Relaxed point defects in Na2In2SiSe6 (Cc)

Each is one defect in a periodic cell, named by the atoms that it adds and removes. Nearby atoms may have rearranged, and its site needn't be the most stable one. Unless it was free, the lattice is the bulk crystal's, which may come from another functional.

One Se vacancy (In12Na12Se35Si6, charge +2), relaxed in r2SCAN+rVV10:
65
Lattice="12.6355 0 0.0711 -4.1185 0 12.0559 6.3178 -12.0831 0.0355" pbc="T T T"
Na 6.084 -3.518 0.081
In 10.456 -3.527 0.067
Se 14.857 -6.179 0.755
Se 8.488 -1.959 0.81
Se 4.846 -9.791 1.385
Na 2.134 -3.233 1.396
Se 10.687 -5.666 1.51
Na 14.936 -10.972 1.64
Se 4.492 -1.667 1.603
Na 7.972 -6.239 2.02
Si 2.439 -6.366 2.941
Si 8.749 -2.162 3.064
Se 4.661 -6.196 3.444
Se 10.896 -10.12 3.465
Se 10.968 -2.108 3.549
Se 14.062 -8.294 3.599
Si 8.723 -10.225 3.714
In 5.207 -8.734 3.707
In 11.581 -4.657 3.708
Se 7.47 -12.012 3.767
Se 7.477 -3.898 3.773
In 5.38 -0.601 3.768
Se 1.56 -4.496 3.933
Se 7.944 -0.245 4.049
Se 7.844 -8.258 4.093
Se 4.374 -1.804 5.806
Se 4.439 -9.853 5.863
Se 10.711 -5.723 5.878
Na 4.068 -4.67 5.859
Na 10.617 -8.53 6.049
Na 10.481 -0.595 5.958
In 14.812 -8.595 6.096
In 8.471 -4.462 6.148
In 2.183 -0.534 6.164
Se 12.881 -10.22 6.802
Se 6.49 -6.042 6.813
Se 0.238 -2.089 6.887
Se 8.805 -10.343 7.427
Se 2.366 -6.391 7.373
Se 8.823 -2.288 7.523
Na 6.16 -1.587 7.991
Na 6.144 -9.584 8.105
Na 12.384 -5.579 8.202
Si 13.088 -9.932 9.041
Si 6.658 -5.784 9.054
Si 0.226 -1.721 9.116
Se 2.649 -9.876 9.52
In 3.233 -7.309 9.609
Se 8.866 -5.86 9.613
In 9.796 -11.032 9.692
Se 11.764 -8.196 9.694
Se 5.447 -3.967 9.688
In 9.453 -3.32 9.786
Se 5.404 -11.973 9.9
Se 2.384 -1.549 9.927
Se 12.244 -11.775 10.125
Se 5.788 -7.624 10.107
Se -0.572 -3.576 10.178
Se 2.243 -6.265 11.729
Na 2.367 -11.5 11.844
In 0.916 -0.078 11.753
Se 8.764 -10.127 11.891
Se 8.563 -2.227 11.932
In 0.118 -7.691 12.034
Na 8.185 -7.356 12.028

One Se vacancy (In12Na12Se35Si6, charge -2), relaxed in r2SCAN+rVV10:
65
Lattice="12.6355 0 0.0711 -4.1185 0 12.0559 6.3178 -12.0831 0.0355" pbc="T T T"
Na 6.091 -11.495 0.111
In 4.234 -7.645 0.106
In 10.55 -3.578 0.071
Se 8.59 -9.965 0.755
Se 8.596 -1.977 0.768
Se 14.84 -6.132 0.891
Se 4.55 -1.667 1.348
Se 10.727 -5.713 1.533
Se 4.712 -9.618 1.624
Na 14.651 -10.37 2.008
Na 7.971 -6.486 1.991
Na 1.97 -2.647 1.953
Si 8.866 -10.148 3.013
Si 8.8 -2.2 3.015
Si 2.532 -6.364 3.077
Se 4.728 -6.006 3.447
Se 11.109 -10.218 3.456
Se 7.675 -12.015 3.596
Se 10.994 -2.149 3.583
In 5.308 -0.673 3.619
Se 7.571 -3.978 3.698
In 11.605 -4.719 3.765
Se 14.184 -8.219 3.964
Se 7.915 -0.342 4.014
Se 8.17 -8.318 4.092
Se 1.539 -4.496 4.057
In 5.247 -8.701 4.228
Se 4.343 -1.829 5.719
Na 10.54 -8.614 5.863
Se 10.718 -5.732 5.959
Na 3.987 -4.721 5.952
In 2.189 -0.395 5.994
Na 10.34 -0.414 5.968
In 8.466 -4.481 6.117
In 15.38 -9.427 6.348
Se 0.146 -1.899 6.673
Se 6.497 -6.062 6.804
Se 12.674 -10.242 6.942
Se 2.614 -6.799 7.343
Se 8.73 -10.32 7.462
Se 8.762 -2.299 7.503
Na 5.98 -9.41 7.63
Na 6.196 -1.069 7.746
Na 12.689 -5.783 8.075
Si 0.357 -1.736 8.924
Si 12.929 -9.929 9.136
Si 6.685 -5.844 9.057
Se 2.569 -1.822 9.448
Se 5.511 -11.998 9.632
Se 8.891 -5.889 9.62
In 9.528 -11.351 9.701
Se 2.475 -9.99 9.747
In 3.228 -7.453 9.703
Se 5.535 -4.001 9.695
In 9.538 -3.348 9.729
Se 11.785 -8.081 9.793
Se -0.488 -3.62 9.924
Se 5.86 -7.741 10.041
Se 12.065 -11.747 10.254
Se 2.261 -6.199 11.721
Na 2.068 -3.385 11.842
Se 8.645 -10.29 11.868
Se 8.663 -2.262 11.898
Na 8.278 -7.462 12.048
In 6.398 -11.551 12.086

One Se vacancy (In12Na12Se35Si6, charge -1, atomic moments summing to 0.6 μB), relaxed in r2SCAN+rVV10:
65
Lattice="12.6355 0 0.0711 -4.1185 0 12.0559 6.3178 -12.0831 0.0355" pbc="T T T"
In 4.243 -7.643 0.081
In 10.53 -3.576 0.078
Se 8.543 -9.962 0.796
Se 8.576 -1.977 0.775
Se 14.935 -6.029 0.872
Se 4.569 -1.622 1.358
Se 4.574 -9.729 1.531
Se 10.751 -5.721 1.526
Na 1.978 -2.601 1.928
Na 14.526 -10.443 2.012
Na 8.04 -6.558 2.088
Si 8.774 -10.234 3.045
Si 8.771 -2.223 3.02
Si 2.479 -6.34 3.056
Se 11.015 -10.204 3.494
Se 4.673 -6.3 3.596
Se 10.966 -2.165 3.593
In 5.292 -0.652 3.641
Se 1.315 -0.037 3.576
In 11.627 -4.717 3.749
Se 7.532 -4.003 3.691
Se 13.927 -8.123 3.832
Se 1.573 -4.454 4.048
Se 7.905 -0.359 4.043
In 5.14 -8.975 4.076
Se 7.934 -8.471 4.183
Se 4.365 -1.819 5.742
Na 10.581 -8.66 5.905
Se 10.705 -5.798 5.894
Na 4.067 -4.669 5.939
Na 10.341 -0.472 5.949
In 2.181 -0.44 6.018
In 2.638 -8.916 6.065
In 8.472 -4.516 6.095
Se 0.14 -1.922 6.721
Se 6.507 -6.09 6.825
Se 12.89 -10.196 6.864
Se 2.553 -6.546 7.427
Se 8.82 -10.361 7.462
Se 8.802 -2.352 7.496
Na 6.142 -9.386 7.747
Na 6.268 -1.103 7.717
Na 12.576 -5.657 8.077
Si 0.37 -1.733 8.97
Si 13.036 -9.893 9.089
Si 6.707 -5.836 9.074
Se 2.586 -1.835 9.479
Se 5.543 -11.971 9.648
Se 2.592 -9.952 9.644
Se 8.92 -5.904 9.613
In 9.574 -11.379 9.723
Se 11.848 -8.072 9.745
In 3.244 -7.396 9.726
Se 5.558 -3.989 9.686
In 9.54 -3.361 9.757
Se -0.485 -3.594 10.004
Se 5.856 -7.708 10.084
Se 12.146 -11.726 10.164
Se 8.645 -10.246 11.836
Se 2.304 -6.244 11.819
Na 2.056 -3.414 11.878
Se 8.645 -2.265 11.906
Na 2.001 -11.496 12.044
In 6.397 -11.504 12.107
Na 8.367 -7.411 12.071

One Si vacancy (In12Na12Se36Si5, charge -4), loosely relaxed in r2SCAN+rVV10:
65
Lattice="12.6355 0 0.0711 -4.1185 0 12.0559 6.3178 -12.0831 0.0355" pbc="T T T"
In 10.593 -3.512 0.138
Se 8.485 -9.923 0.373
In 4.411 -7.49 0.58
In 10.573 -11.243 0.693
Se 14.905 -5.958 0.751
Se 8.631 -1.928 0.838
Se 11.022 -5.689 1.467
Se 4.474 -1.665 1.526
Na 8.661 -7.381 1.555
Se 17.142 -9.851 1.699
Na 1.69 -1.995 2.075
Na 14.34 -10.371 2.389
Si 2.475 -6.048 2.944
Se 11.399 -10.239 3.147
Si 8.824 -2.283 3.083
Se 4.63 -6.28 3.379
Se 7.773 -4.214 3.556
Se 11.048 -2.193 3.572
Se 7.523 -11.712 3.689
Se 13.794 -7.77 3.743
In 5.305 -0.595 3.74
In 6.032 -9.478 3.771
In 11.679 -4.738 3.791
Se 1.599 -4.178 3.959
Se 7.712 -7.685 4.118
Se 7.934 -0.542 4.24
Na 9.989 -8.899 5.247
Na 4.115 -4.585 5.691
Se 4.374 -9.881 5.845
Se 10.746 -5.995 5.828
Se 4.229 -1.68 5.823
In 8.504 -4.706 6.02
Na 10.434 -0.627 5.993
In 1.959 -0.343 5.969
In 14.875 -8.413 6.056
Se 12.618 -9.631 6.777
Se 6.424 -6.028 6.85
Se 0.168 -2.062 6.796
Se 8.651 -10.339 7.523
Se 2.563 -6.31 7.518
Se 8.81 -2.5 7.451
Na 6.121 -1.712 7.94
Na 12.413 -5.962 8.128
Na 5.905 -9.882 8.309
Si 12.92 -9.737 9.025
Si 6.661 -5.787 9.079
Si 0.372 -1.847 9.052
Se 2.515 -9.963 9.359
Se 2.611 -1.966 9.526
Se 8.878 -5.906 9.595
In 9.469 -11.487 9.698
In 9.633 -3.392 9.741
In 3.211 -7.471 9.775
Se 5.502 -3.978 9.801
Se 12.112 -11.715 9.869
Se -0.739 -0.145 9.934
Se -0.436 -3.813 9.964
Se 11.927 -8.035 10.108
Se 5.832 -7.642 10.145
Se 8.654 -2.158 11.79
Na 2.008 -11.361 11.854
Se 8.807 -10.368 11.889
Se 2.46 -6.241 11.915
Na 8.502 -7.548 11.951
Na 2.018 -3.379 12.049

One Si vacancy (In12Na12Se36Si5, charge -3, atomic moments summing to 0.6 μB), loosely relaxed in r2SCAN+rVV10:
65
Lattice="12.6355 0 0.0711 -4.1185 0 12.0559 6.3178 -12.0831 0.0355" pbc="T T T"
In 10.581 -3.582 0.147
In 4.37 -7.478 0.435
In 10.607 -11.452 0.616
Se 14.959 -5.862 0.777
Se 8.233 -10.476 0.889
Se 8.676 -1.934 0.861
Na 8.701 -7.634 1.441
Se 10.96 -5.742 1.513
Se 4.536 -1.811 1.544
Se 17.076 -9.775 1.677
Na 1.712 -2.012 2.056
Na 14.286 -10.363 2.35
Si 2.514 -6.046 2.971
Se 11.352 -10.288 3.07
Si 8.822 -2.285 3.112
Se 4.661 -6.291 3.445
Se 7.715 -4.196 3.542
Se 7.385 -11.683 3.601
Se 11.043 -2.198 3.602
Se 13.799 -7.77 3.71
In 5.341 -0.627 3.718
In 5.904 -9.264 3.758
In 11.681 -4.739 3.8
Se 1.605 -4.193 3.989
Se 7.841 -7.748 4.086
Se 7.952 -0.494 4.211
Na 10.186 -8.837 5.252
Na 4.195 -4.564 5.704
Se 4.361 -9.871 5.821
Se 4.221 -1.637 5.815
Se 10.769 -5.977 5.866
In 2.02 -0.202 5.896
In 14.889 -8.38 6.017
In 8.471 -4.784 5.974
Na 10.292 -0.606 6.034
Se 12.771 -9.772 6.787
Se 0.14 -1.821 6.79
Se 6.438 -6.145 6.898
Se 8.746 -2.576 7.435
Se 8.764 -10.223 7.472
Se 2.556 -6.277 7.485
Na 6.094 -1.691 7.962
Na 6.021 -9.743 8.142
Na 12.444 -5.801 8.132
Si 12.99 -9.745 9.046
Si 0.372 -1.7 9.048
Si 6.656 -5.865 9.129
Se 2.571 -9.928 9.509
Se 2.605 -1.859 9.506
Se 8.872 -5.969 9.641
In 9.489 -11.38 9.663
In 3.192 -7.388 9.736
In 9.584 -3.435 9.714
Se 5.479 -4.049 9.805
Se 12.117 -11.691 9.905
Se 5.613 -12.041 9.97
Se 11.937 -7.999 10.006
Se -0.447 -3.66 9.954
Se 5.798 -7.725 10.185
Se 8.646 -2.243 11.798
Na 14.323 -11.529 11.923
Se 8.733 -10.324 11.859
Se 2.486 -6.269 11.944
Na 2.132 -3.389 11.993
Na 8.581 -7.501 12.075

One In vacancy (In11Na12Se36Si6, charge -3), relaxed in r2SCAN+rVV10:
65
Lattice="12.6355 0 0.0711 -4.1185 0 12.0559 6.3178 -12.0831 0.0355" pbc="T T T"
Na 6.382 -11.363 0.085
In 4.265 -7.564 0.068
Se 8.648 -9.861 0.828
Se 14.918 -6.005 0.807
Se 8.663 -1.919 0.787
Se 10.945 -5.669 1.415
Se 4.471 -1.83 1.462
Se 17.122 -9.719 1.569
Na 8.425 -7.034 1.655
Na 14.356 -10.582 1.849
Na 1.863 -2.317 2.051
Si 8.796 -10.187 2.981
Si 2.46 -6.285 2.975
Si 8.789 -2.194 3.04
Se 4.653 -6.207 3.548
In 5.275 -0.741 3.508
Se 7.69 -4.11 3.562
Se 7.535 -11.979 3.727
Se 10.942 -10.255 3.739
In 5.38 -8.74 3.738
Se 13.906 -8.103 3.707
In 11.589 -4.687 3.71
Se 10.981 -2.141 3.665
Se 1.562 -4.45 4.006
Se 7.879 -0.377 4.049
Se 7.926 -8.359 4.165
Se 4.428 -9.889 5.848
Se 10.669 -5.866 5.811
Se 4.511 -1.742 5.822
Na 4.057 -4.529 5.876
In 8.448 -4.521 6.033
In 2.264 -0.51 6.039
Na 10.327 -8.719 6.08
In 14.836 -8.603 6.119
Na 10.803 -0.699 6.337
Se 0.53 -2.399 6.695
Se 6.466 -6.029 6.802
Se 12.835 -10.107 6.893
Se 2.547 -6.423 7.43
Se 8.72 -2.342 7.392
Se 8.685 -10.473 7.567
Na 12.554 -5.51 7.883
Na 6.097 -1.462 8.119
Na 6.022 -9.851 8.34
Si 0.355 -1.89 8.926
Si 6.706 -5.745 9.039
Si 13.023 -9.831 9.137
Se -1.177 -0.319 9.264
Se 2.595 -9.895 9.637
Se 8.898 -5.714 9.586
Se 2.542 -1.788 9.59
Se 11.913 -7.947 9.729
In 3.249 -7.358 9.738
Se 5.465 -3.96 9.705
In 9.702 -3.108 9.671
In 9.405 -11.301 9.959
Se -0.438 -3.783 9.992
Se 5.848 -7.585 10.108
Se 12.105 -11.611 10.212
Se 2.324 -6.176 11.828
Se 8.666 -2.143 11.837
Se 8.332 -10.249 11.903
Na 8.484 -7.499 11.879
Na 2.057 -3.299 12.008
In 6.483 -3.497 12.089

One In vacancy (In11Na12Se36Si6, charge -2, atomic moments summing to 0.6 μB), loosely relaxed in r2SCAN+rVV10:
65
Lattice="12.6355 0 0.0711 -4.1185 0 12.0559 6.3178 -12.0831 0.0355" pbc="T T T"
In 4.293 -7.503 0.023
Se 14.989 -5.908 0.815
Se 8.586 -1.93 0.817
Se 8.814 -10.739 0.853
Na 8.773 -7.68 1.04
Se 10.876 -5.705 1.428
Se 4.352 -1.331 1.394
Se 17.22 -9.675 1.482
Na 14.548 -10.649 1.803
Na 1.801 -2.245 2.089
Si 2.462 -6.25 2.983
Si 8.759 -10.419 3.074
Si 8.759 -2.178 3.078
Se 4.657 -6.144 3.554
Se 7.609 -4.036 3.626
In 5.322 -0.603 3.613
In 5.361 -8.677 3.675
Se 13.94 -8.102 3.651
In 11.548 -4.689 3.701
Se 10.956 -2.133 3.67
Se 10.907 -10.177 3.779
Se 7.954 -8.37 3.776
Se 7.477 -12.059 3.988
Se 1.528 -4.429 4.012
Se 7.907 -0.31 4.074
Se 4.448 -9.844 5.791
Se 10.632 -5.824 5.824
Se 4.529 -1.77 5.798
Na 4.075 -4.556 5.915
Na 10.297 -8.646 6.116
In 14.836 -8.573 6.082
In 8.417 -4.475 6.074
In 2.293 -0.569 6.249
Na 10.823 -0.673 6.325
Se 6.472 -6.064 6.813
Se 0.506 -2.418 6.786
Se 12.841 -10.082 6.878
Se 2.482 -6.376 7.385
Se 8.79 -2.326 7.467
Se 8.734 -10.446 7.627
Na 12.512 -5.404 7.892
Na 6.161 -1.418 8.068
Na 6.026 -9.82 8.259
Si 6.688 -5.767 9.046
Si 0.321 -1.836 9.003
Si 13.041 -9.795 9.122
Se -1.162 -0.231 9.322
Se 2.618 -9.83 9.611
Se 8.89 -5.78 9.569
Se 11.927 -7.907 9.701
In 3.205 -7.266 9.684
Se 5.453 -3.965 9.666
In 9.64 -3.214 9.746
Se 2.528 -1.738 9.655
In 9.392 -11.253 10.03
Se 5.809 -7.617 10.096
Se -0.458 -3.733 10.085
Se 12.111 -11.587 10.178
Na 2.041 -11.498 11.914
Na 8.592 -7.416 11.923
Se 2.424 -6.189 11.89
Se 8.605 -2.24 11.899
Se 8.413 -10.161 12.014
In 6.379 -3.549 12.095
Na 1.91 -3.255 12.08

One interstitial Se atom (In12Na12Se37Si6, charge -2), relaxed in r2SCAN+rVV10:
67
Lattice="12.6355 0 0.0711 -4.1185 0 12.0559 6.3178 -12.0831 0.0355" pbc="T T T"
Na 12.707 -7.458 0.075
In 10.593 -3.634 0.107
In 10.517 -11.65 0.172
Na 18.454 -11.426 0.356
Se 8.489 -10.181 0.878
Se 14.863 -5.628 0.869
Se 8.723 -1.971 0.856
Se 16.999 -9.126 1.062
Se 10.73 -5.884 1.415
Se 4.552 -1.773 1.455
Na 14.921 -10.831 1.947
Na 1.895 -2.759 1.856
Na 7.934 -6.755 1.959
Si 2.519 -6.256 2.983
Se 17.496 -11.643 3.062
Si 8.83 -10.412 3.114
Si 8.771 -2.332 3.105
Se 11.076 -10.238 3.505
In 5.155 -9.191 3.579
Se 13.914 -8.106 3.589
Se 4.679 -6.397 3.568
In 11.57 -5.033 3.721
Se 7.51 -4.149 3.655
Se 1.819 -0.386 3.722
Se 10.932 -2.532 3.778
In 5.175 -0.752 3.765
Se 1.525 -4.517 4.123
Se 7.806 -0.503 4.091
Se 7.797 -8.68 4.151
Na 10.447 -0.293 5.729
Na 4.219 -4.676 5.808
Se 10.622 -6.084 5.875
Na 10.469 -8.858 5.958
Se 4.549 -1.86 6.036
Se 4.378 -9.552 6.126
In 14.758 -8.411 6.075
In 8.507 -4.584 6.051
In 2.304 -0.599 6.266
Se 0.135 -1.952 6.807
Se 12.928 -10.139 6.861
Se 6.543 -6.118 6.85
Se 2.416 -6.216 7.397
Se 9.004 -2.418 7.419
Se 8.771 -10.416 7.564
Na 12.467 -5.192 7.801
Na 6.48 -1.296 8.024
Na 6.171 -9.574 8.216
Si 13.002 -9.68 9.086
Si 6.709 -5.776 9.077
Si 0.36 -1.744 9.053
Se 11.791 -7.79 9.429
Se 2.594 -1.811 9.524
In 3.232 -7.247 9.603
Se 2.509 -9.747 9.746
Se 8.896 -5.878 9.677
Se 5.616 -3.886 9.672
Se 5.483 -12.039 9.784
In 9.542 -11.349 9.835
In 9.556 -3.343 9.764
Se 12.126 -11.534 10.147
Se -0.474 -3.6 10.096
Se 5.79 -7.563 10.167
Se 2.401 -5.924 11.642
In 0.051 -7.031 11.752
Se 8.607 -2.172 11.846
Se 8.639 -10.342 12.015
Na 2.228 -3.207 11.962

One interstitial Se atom (In12Na12Se37Si6, charge -1, atomic moments summing to 0.7 μB), relaxed in r2SCAN+rVV10:
67
Lattice="12.6355 0 0.0711 -4.1185 0 12.0559 6.3178 -12.0831 0.0355" pbc="T T T"
Na 5.988 -11.403 0.067
In 10.587 -3.584 0.08
In 10.521 -11.633 0.169
Se 8.688 -1.949 0.84
Se 8.526 -10.113 0.881
Se 14.822 -5.7 0.886
Se 17.04 -9.25 1.137
Se 10.76 -5.804 1.434
Se 4.555 -1.736 1.489
Na 14.815 -10.831 1.884
Na 1.924 -2.75 1.876
Na 8.048 -6.713 1.998
Se 17.615 -11.604 2.855
Si 2.493 -6.269 3.011
Si 8.802 -10.411 3.115
Si 8.788 -2.296 3.085
Se 11.029 -10.271 3.576
In 5.227 -9.092 3.613
Se 13.901 -8.116 3.618
Se 4.672 -6.363 3.552
In 11.614 -4.962 3.726
Se 7.539 -4.103 3.663
Se 10.962 -2.445 3.741
Se 1.601 -0.317 3.732
In 5.274 -0.746 3.771
Se 1.548 -4.502 4.143
Se 7.875 -0.448 4.095
Se 7.819 -8.643 4.159
Se 10.636 -6.023 5.849
Na 4.215 -4.684 5.843
Na 10.434 -0.372 5.772
Se 4.354 -9.639 6.039
Na 10.434 -8.803 5.996
Se 4.519 -1.862 5.976
In 14.743 -8.431 6.095
In 8.5 -4.565 6.073
In 2.281 -0.592 6.238
Se 6.543 -6.121 6.844
Se 0.137 -1.978 6.823
Se 12.884 -10.125 6.869
Se 2.431 -6.256 7.427
Se 8.981 -2.405 7.439
Se 8.758 -10.427 7.562
Na 12.479 -5.214 7.822
Na 6.438 -1.298 7.986
Na 6.137 -9.581 8.186
Si 13.006 -9.721 9.1
Si 6.709 -5.78 9.074
Si 0.366 -1.762 9.07
Se 11.802 -7.842 9.513
Se 2.599 -1.836 9.538
Se 8.907 -5.887 9.644
Se 2.543 -9.788 9.679
In 3.219 -7.264 9.657
Se 5.602 -3.894 9.663
Se 5.48 -12.057 9.794
In 9.542 -11.375 9.822
In 9.564 -3.353 9.772
Se -0.469 -3.621 10.111
Se 12.132 -11.572 10.158
Se 5.791 -7.569 10.167
Se 2.361 -6.029 11.741
In 0.007 -7.102 11.834
Se 8.634 -2.178 11.859
Se 8.628 -10.317 11.977
Na 2.175 -3.273 11.969
Na 8.489 -7.456 12.074

One interstitial Na atom (In12Na13Se36Si6, charge +1), relaxed in r2SCAN+rVV10:
67
Lattice="12.6355 0 0.0711 -4.1185 0 12.0559 6.3178 -12.0831 0.0355" pbc="T T T"
In 10.646 -11.498 0.134
In 10.529 -3.585 0.113
Se 8.553 -10.041 0.762
Se 14.823 -6.113 0.805
Se 8.826 -1.763 0.928
Se 17.243 -9.749 1.43
Na 2.38 -3.143 1.404
Se 4.713 -1.597 1.445
Se 10.797 -5.687 1.567
Na 11.615 -0.413 1.911
Na 8.133 -6.531 2.034
Na 14.527 -10.386 2.156
Si 8.754 -10.305 3.01
Si 2.437 -6.245 2.995
Si 8.749 -2.171 3.174
Se 10.972 -10.158 3.504
Se 4.66 -6.165 3.462
In 5.273 -8.703 3.627
Se 1.382 -0.13 3.589
Se 7.495 -3.983 3.693
Se 13.837 -7.99 3.783
In 11.677 -4.722 3.791
In 5.298 -0.606 3.752
Se 1.619 -4.318 3.934
Se 10.868 -2.219 3.981
Se 7.861 -8.495 4.095
Se 7.892 -0.313 4.182
Se 4.362 -9.792 5.763
Na 4.125 -4.599 5.849
Se 4.373 -1.782 5.833
Na 10.405 -8.653 5.935
Se 10.694 -5.83 5.894
In 8.486 -4.494 6.095
In 2.145 -0.494 6.099
In 14.784 -8.492 6.206
Na 10.377 -0.48 6.289
Se 12.788 -10.095 6.795
Se 6.497 -6.044 6.839
Se 0.183 -2.047 6.864
Se 2.453 -6.256 7.432
Se 8.835 -10.415 7.518
Se 8.721 -2.362 7.586
Na 6.283 -9.235 7.789
Na 12.457 -5.438 8.104
Na 6.067 -1.498 8.067
Si 13.011 -9.801 9.026
Si 6.688 -5.801 9.087
Si 0.41 -1.739 9.096
Se 2.628 -9.72 9.296
Se 8.89 -5.913 9.646
Se 2.626 -1.827 9.618
Se 5.627 -11.929 9.723
Se 11.814 -7.991 9.679
In 3.235 -7.197 9.701
In 9.62 -11.371 9.786
Se 5.489 -3.986 9.76
In 9.562 -3.404 9.773
Se 5.797 -7.638 10.116
Se 12.239 -11.624 10.174
Se -0.489 -3.552 10.192
Na 2.873 -11.785 11.076
Se 2.272 -6.185 11.85
Se 8.747 -10.216 11.906
In 0.097 -7.579 12.023
Na 8.225 -7.456 12.034
Se 8.677 -2.31 11.976
Na 2.33 -3.313 12.057

One interstitial Si atom (In12Na12Se36Si7, charge +4), relaxed in r2SCAN+rVV10:
67
Lattice="12.6355 0 0.0711 -4.1185 0 12.0559 6.3178 -12.0831 0.0355" pbc="T T T"
In 4.236 -7.611 0.065
Se 8.628 -10.025 0.794
Se 8.424 -2.093 0.825
Se 14.985 -5.914 0.889
Se 4.472 -1.778 1.226
Se 10.953 -5.671 1.382
Na 8.528 -7.082 1.593
Na 1.95 -2.906 1.626
Se 17.148 -9.678 1.66
Na 14.469 -10.576 2.093
Si 8.856 -10.341 3.018
Si 8.737 -2.275 3.038
Si 2.437 -6.118 3.072
Se 4.835 -6.024 3.369
In 5.271 -0.891 3.443
Se 1.345 -0.125 3.539
Se 10.925 -2.212 3.559
Se 11.037 -10.454 3.653
In 11.689 -4.729 3.661
In 5.484 -8.742 3.758
Se 14.044 -8.009 3.779
Se 7.906 -4.387 3.845
Se 8.064 -8.479 4.1
Se 1.608 -4.284 4.09
Se 7.775 -0.545 4.128
Si 5.828 -4.546 4.905
Se 4.739 -2.667 5.44
Se 11.032 -5.981 5.828
Se 4.555 -9.78 5.901
Na 10.562 -8.755 5.933
Na 10.33 -0.496 5.853
In 7.844 -12.057 6.102
In 14.897 -8.553 6.201
In 8.966 -4.709 6.531
Se 6.545 -5.975 6.644
Se 0.108 -1.992 6.741
Se 12.924 -10.136 6.862
Na 2.55 -3.592 7.085
Se 2.674 -6.372 7.449
Se 8.882 -2.326 7.446
Se 8.828 -10.292 7.578
Na 6.271 -1.302 7.627
Na 12.56 -5.905 8.24
Na 6.118 -9.615 8.291
Si 0.296 -1.781 9.026
Si 13.046 -9.924 9.124
Si 6.58 -5.604 9.054
Se 8.853 -5.721 9.333
Se 2.52 -1.856 9.507
Se 2.611 -9.931 9.621
Se 5.459 -3.769 9.583
In 3.215 -7.394 9.744
Se -0.941 -0.014 9.673
In 9.636 -11.44 9.801
Se 11.749 -8.183 9.837
In 9.544 -3.146 9.792
Se -0.523 -3.683 9.979
Se 12.204 -11.835 10.067
Se 5.847 -7.472 10.091
Na 8.511 -7.405 11.846
Na 2.013 -3.542 11.825
Se 8.637 -10.283 11.853
Se 2.328 -6.309 11.878
Se 8.552 -2.124 11.891
In 6.438 -11.603 12.06
Na 2.011 -11.394 12.065
In 6.373 -3.495 12.097

One interstitial Si atom (In12Na12Se36Si7, charge +3, atomic moments summing to 0.6 μB), relaxed in r2SCAN+rVV10:
67
Lattice="12.6355 0 0.0711 -4.1185 0 12.0559 6.3178 -12.0831 0.0355" pbc="T T T"
In 4.181 -7.611 0.069
In 10.559 -3.456 0.069
Se 8.631 -10.039 0.775
Se 14.848 -5.998 0.823
Se 8.556 -1.946 0.812
Se 4.549 -1.768 1.23
Se 10.922 -5.63 1.434
Se 17.154 -9.691 1.642
Na 8.489 -7.043 1.554
Na 2.041 -2.952 1.628
Na 14.487 -10.575 2.09
Si 8.858 -10.311 3.006
Si 2.365 -6.211 3.009
Si 8.826 -2.206 3.031
Se 4.697 -6.11 3.354
In 5.323 -0.861 3.465
Se 1.372 -0.105 3.53
Se 11.042 -10.418 3.615
Se 11.016 -2.118 3.57
In 5.458 -8.715 3.75
In 11.643 -4.665 3.702
Se 7.897 -4.267 3.741
Se 13.944 -8.073 3.772
Se 1.587 -4.353 4.05
Se 8.05 -8.445 4.073
Se 7.829 -0.49 4.132
Si 5.79 -4.529 4.865
Se 4.695 -2.593 5.405
Se 4.549 -9.777 5.895
Na 10.614 -8.707 5.895
Se 10.958 -5.904 5.865
Na 10.289 -0.484 5.906
In 7.887 -12.069 6.093
In 14.885 -8.561 6.177
In 8.814 -4.676 6.447
Se 0.102 -1.973 6.735
Se 6.472 -5.938 6.771
Se 12.941 -10.167 6.862
Na 2.491 -3.644 6.933
Se 8.861 -10.275 7.548
Se 2.606 -6.4 7.477
Se 8.884 -2.335 7.502
Na 6.202 -1.516 7.742
Na 6.156 -9.525 8.252
Na 12.49 -5.909 8.276
Si 0.338 -1.773 9.013
Si 13.059 -9.955 9.119
Si 6.627 -5.697 9.135
Se 8.893 -5.79 9.447
Se 2.581 -1.86 9.419
Se 2.617 -9.94 9.635
Se 5.447 -12.064 9.676
Se 5.49 -3.85 9.683
In 9.661 -11.433 9.771
Se 11.743 -8.231 9.824
In 3.19 -7.395 9.774
In 9.585 -3.236 9.806
Se -0.46 -3.663 10.001
Se 12.22 -11.866 10.062
Se 5.804 -7.529 10.213
Se 8.67 -10.306 11.844
Na 2.185 -3.467 11.814
Na 8.392 -7.453 11.889
Se 2.254 -6.276 11.872
Se 8.647 -2.138 11.899
In 6.456 -11.608 12.054
Na 2.005 -11.424 12.066
